Relaxed crystal structures

HfTi2CN2 (P-3m1), relaxed in r2SCAN:
{"group": "P-3m1", "cell": {"a": 3.112, "c": 7.52}, "sites": [["Hf", "1a", 0, 0, 0], ["Ti", "2d", "1/3", "2/3", 0.6549], ["N", "2d", "1/3", "2/3", 0.1686], ["C", "1b", 0, 0, 0.5]]}

HfTi5CN5 (P3m1), no spin, relaxed in r2SCAN:
{"group": "P3m1", "cell": {"a": 3.045, "c": 14.889}, "sites": [["Hf", "1a", 0, 0, 0], ["N", "1b", "1/3", "2/3", 0.0888], ["Ti", "1c", "2/3", "1/3", 0.176], ["C", "1a", 0, 0, 0.2565], ["Ti", "1b", "1/3", "2/3", 0.3378], ["N", "1c", "2/3", "1/3", 0.4235], ["Ti", "1a", 0, 0, 0.5038], ["N", "1b", "1/3", "2/3", 0.5846], ["Ti", "1c", "2/3", "1/3", 0.6657], ["N", "1a", 0, 0, 0.747], ["Ti", "1b", "1/3", "2/3", 0.8281], ["N", "1c", "2/3", "1/3", 0.9105]]}

MgTi6TaN8 (Fm-3m), relaxed in revTPSS:
{"group": "Fm-3m", "cell": {"a": 8.519}, "sites": [["Ta", "4a", 0, 0, 0], ["Mg", "4b", 0.5, 0.5, 0.5], ["Ti", "24d", 0, 0.25, 0.25], ["N", "24e", 0.2512, 0, 0], ["N", "8c", 0.25, 0.25, 0.25]]}

ScTi6TaN8 (Fm-3m), relaxed in revTPSS:
{"group": "Fm-3m", "cell": {"a": 8.571}, "sites": [["Ta", "4a", 0, 0, 0], ["Sc", "4b", 0.5, 0.5, 0.5], ["Ti", "24d", 0, 0.25, 0.25], ["N", "24e", 0.2485, 0, 0], ["N", "8c", 0.25, 0.25, 0.25]]}

HfTi7N8 (Fm-3m), relaxed in revTPSS:
{"group": "Fm-3m", "cell": {"a": 8.551}, "sites": [["Hf", "4a", 0, 0, 0], ["Ti", "4b", 0.5, 0.5, 0.5], ["Ti", "24d", 0, 0.25, 0.25], ["N", "24e", 0.2547, 0, 0], ["N", "8c", 0.25, 0.25, 0.25]]}

HfTi2CN2 (Immm), relaxed in r2SCAN:
{"group": "Immm", "cell": {"a": 3.086, "b": 9.234, "c": 4.423}, "sites": [["Hf", "2a", 0, 0, 0], ["Ti", "4g", 0, 0.3367, 0], ["C", "2c", 0.5, 0.5, 0], ["N", "4h", 0, 0.3292, 0.5]]}

HfTi2CN2 (P3m1), relaxed in r2SCAN:
{"group": "P3m1", "cell": {"a": 3.103, "c": 7.537}, "sites": [["Hf", "1a", 0, 0, 0], ["C", "1b", "1/3", "2/3", 0.1758], ["Ti", "1c", "2/3", "1/3", 0.3372], ["N", "1a", 0, 0, 0.5024], ["Ti", "1b", "1/3", "2/3", 0.6539], ["N", "1c", "2/3", "1/3", 0.8177]]}

HfTi2CN2 (C2/m), relaxed in r2SCAN:
{"group": "C2/m", "cell": {"a": 16.04, "b": 3.095, "c": 5.392, "beta": 109.48}, "sites": [["Hf", "4i", 0.0855, 0, 0.4146], ["Ti", "4i", 0.2498, 0, 0.2394], ["Ti", "4i", 0.4107, 0, 0.0812], ["C", "4i", 0.1677, 0, 0.8395], ["N", "2a", 0, 0, 0], ["N", "2d", 0, 0.5, 0.5], ["N", "4i", 0.332, 0, 0.6737]]}
